Relaxed surfaces of Y3MoO6 (R-3)

Miller indices refer to the conventional cell with roughly a = 9.6 Å, c = 11.1 Å. A slab's termination, or an adsorbate's site, needn't be the most stable one. Unless it was free, the lattice is the bulk crystal's, which may come from another functional.

A (0001) slab (16 Mo, 96 O and 48 Y atoms, net moment 2 μB), relaxed in r2SCAN+U:
160
Lattice="9.4784 0 0 -0.0001 16.4173 0 0 0 29.9247" pbc="T T F"
Mo 0.106 0.155 7.505
O 5.508 0.975 8.577
O 2.873 2.949 8.626
O 5.871 4.238 8.606
O 0.684 9.308 8.637
O 7.721 11.213 8.642
O 1.131 12.442 8.59
O 8.824 1.557 8.722
O 1.679 16.191 8.697
O 8.456 15.054 8.928
O 3.641 6.786 9.024
O 6.519 8.004 9.052
O 4.004 9.883 9.123
Y 3.941 16.028 9.123
Y 7.842 3.625 9.163
Y 2.441 5.024 9.225
Y 8.626 7.79 9.3
Y 3.123 11.813 9.274
Y 7.19 13.24 9.265
Mo 4.751 2.731 9.543
Mo 0 10.917 9.505
Y 5.588 6.141 9.78
Y 2.511 8.461 9.802
Y 6.084 9.99 9.817
Y 7.173 0.292 9.856
Y 1.442 1.875 9.854
O 0.545 3.895 9.94
O 7.879 5.7 9.927
O 1.013 6.7 9.919
O 5.329 12.215 9.886
O 3.127 14.024 9.912
Y 0.887 14.245 9.854
O 5.772 14.964 9.912
O 3.53 1.123 10.577
O 6.734 2.462 10.587
O 3.988 4.453 10.639
O 8.356 9.476 10.648
O 8.799 12.684 10.62
O 1.723 10.83 10.672
Mo 9.476 5.447 11.285
Mo 4.736 13.709 11.267
O 7.607 0.184 12.066
O 1.108 1.521 12.057
O 5.497 6.494 12.063
O 2.848 8.432 12.053
O 5.851 9.747 12.064
O 0.775 14.683 12.063
O 1.636 5.236 12.644
O 8.857 7.015 12.6
O 3.71 12.381 12.589
O 6.391 13.452 12.587
Y 3.256 0.881 12.747
O 8.469 4.17 12.666
Y 3.895 4.951 12.744
O 4.132 15.204 12.66
Y 7.099 2.377 12.753
Y 7.987 9.115 12.766
Y 2.315 10.574 12.766
Y 8.636 13.143 12.776
Mo 4.735 8.216 13.116
Mo 0.003 16.411 13.127
Y 7.149 5.825 13.531
Y 1.456 7.311 13.54
Y 5.595 11.501 13.525
Y 2.421 14.016 13.55
Y 6.203 15.523 13.54
O 5.36 1.193 13.605
O 3.105 2.962 13.617
Y 0.875 3.288 13.555
O 5.776 4.034 13.617
O 0.606 9.403 13.667
O 7.829 11.197 13.655
O 1.03 12.254 13.67
O 8.743 1.716 14.211
O 3.604 6.716 14.203
O 6.607 7.985 14.207
O 3.993 9.963 14.196
O 8.35 14.898 14.205
O 1.875 16.19 14.196
Mo 4.747 2.734 14.936
Mo 9.471 10.947 14.988
O 0.747 3.718 15.728
O 7.61 5.696 15.717
O 1.135 6.965 15.721
O 5.474 11.965 15.712
O 2.863 13.909 15.728
O 5.868 15.201 15.719
O 3.708 1.428 16.255
O 6.388 2.484 16.27
O 4.133 4.279 16.258
O 8.441 9.647 16.308
O 1.635 10.718 16.307
O 8.858 12.489 16.32
Y 8.622 2.18 16.4
Y 3.283 6.37 16.385
Y 7.068 7.856 16.394
Y 3.864 10.393 16.369
Y 8.014 14.576 16.383
Y 2.318 16.082 16.374
Mo 0.004 5.466 16.808
Mo 4.735 13.688 16.797
Y 5.582 0.538 17.148
Y 2.424 3.107 17.158
Y 6.23 4.566 17.159
Y 0.844 8.73 17.18
Y 7.118 11.305 17.171
Y 1.483 12.8 17.177
O 7.827 0.229 17.337
O 1.029 1.3 17.337
O 5.361 6.666 17.326
O 3.103 8.445 17.281
O 5.748 9.512 17.259
O 0.607 14.895 17.264
O 8.366 3.934 17.86
O 1.891 5.249 17.871
O 8.721 7.187 17.862
O 3.631 12.16 17.866
O 6.61 13.497 17.858
O 3.964 15.415 17.861
Mo 4.742 8.235 18.64
Mo 0.002 16.389 18.658
O 5.419 0.997 19.304
O 3.016 2.852 19.252
O 5.861 4.204 19.277
O 0.75 9.229 19.285
O 7.484 11.22 19.337
O 1.208 12.558 19.347
O 8.888 1.466 20.039
O 3.726 6.981 20.005
O 6.338 7.982 19.998
O 4.194 9.786 19.985
O 8.446 15.134 20.013
O 1.612 16.074 20.012
Y 8.133 3.691 20.107
Y 2.228 5.22 20.123
Y 8.629 7.54 20.144
Y 3.297 11.806 20.07
Y 7.045 13.389 20.067
Y 3.852 15.852 20.07
Mo 4.738 2.763 20.419
Mo 9.466 10.95 20.382
Y 1.615 1.868 20.648
Y 5.592 5.891 20.623
Y 7.027 0.441 20.66
Y 2.298 8.657 20.698
O 0.735 3.798 20.801
Y 6.375 10.057 20.762
Y 0.799 14.07 20.802
O 7.698 5.677 20.872
O 1.098 6.895 20.9
O 5.762 15.045 20.996
O 5.393 12.125 21.2
O 3.061 13.906 21.226
O 3.607 1.239 21.333
O 6.496 2.468 21.283
O 4.056 4.373 21.287
O 8.347 9.443 21.319
O 1.866 10.731 21.298
O 8.71 12.706 21.347
Mo 4.635 13.528 22.42
